Relaxed crystal structures

SmAlO3 (R-3c), relaxed in r2SCAN:
{"group": "R-3c", "cell": {"a": 5.304, "c": 12.785}, "sites": [["Sm", "6a", 0, 0, 0.25], ["Al", "6b", 0, 0, 0], ["O", "18e", 0.559, 0, 0.25]]}

LuBO3 (C2/c), relaxed in HSE06:
{"group": "C2/c", "cell": {"a": 11.168, "b": 6.459, "c": 9.452, "beta": 112.76}, "sites": [["Lu", "4c", 0.25, 0.25, 0], ["Lu", "8f", 0.0857, 0.2563, 0.4993], ["B", "8f", 0.1203, 0.0383, 0.2466], ["B", "4e", 0, 0.6749, 0.25], ["O", "8f", 0.1255, 0.0922, 0.1008], ["O", "8f", 0.2234, 0.0935, 0.3894], ["O", "8f", 0.0488, 0.5652, 0.3932], ["O", "8f", 0.3909, 0.3078, 0.252], ["O", "4e", 0, 0.1365, 0.25]]}

ScBO3 (C2/c), relaxed in r2SCAN:
{"group": "C2/c", "cell": {"a": 10.753, "b": 6.225, "c": 9.184, "beta": 112.36}, "sites": [["Sc", "4c", 0.25, 0.25, 0], ["Sc", "8f", 0.0868, 0.2576, 0.4994], ["B", "8f", 0.1232, 0.0421, 0.2446], ["B", "4e", 0, 0.6677, 0.25], ["O", "8f", 0.1258, 0.095, 0.0924], ["O", "8f", 0.2285, 0.0993, 0.3903], ["O", "8f", 0.0512, 0.5568, 0.3967], ["O", "8f", 0.3867, 0.304, 0.2527], ["O", "4e", 0, 0.1453, 0.25]]}

ScBO3 (Cmcm), relaxed in r2SCAN:
{"group": "Cmcm", "cell": {"a": 10.78, "b": 6.2, "c": 8.516}, "sites": [["Sc", "4a", 0, 0, 0], ["Sc", "8e", 0.3284, 0, 0], ["B", "4c", 0, 0.5847, 0.25], ["B", "8g", 0.1248, 0.2097, 0.25], ["O", "4c", 0, 0.1068, 0.25], ["O", "8g", 0.1139, 0.4498, 0.25], ["O", "8f", 0, 0.693, 0.0989], ["O", "16h", 0.1798, 0.1543, 0.1033]]}

ScBO3 (Pnma), relaxed in r2SCAN:
{"group": "Pbnm", "cell": {"a": 4.436, "b": 5.931, "c": 7.805}, "sites": [["Sc", "4a", 0, 0, 0], ["B", "4c", 0.4873, 0.1315, 0.25], ["O", "4c", 0.2057, 0.0367, 0.25], ["O", "8d", 0.6309, 0.1832, 0.0981]]}
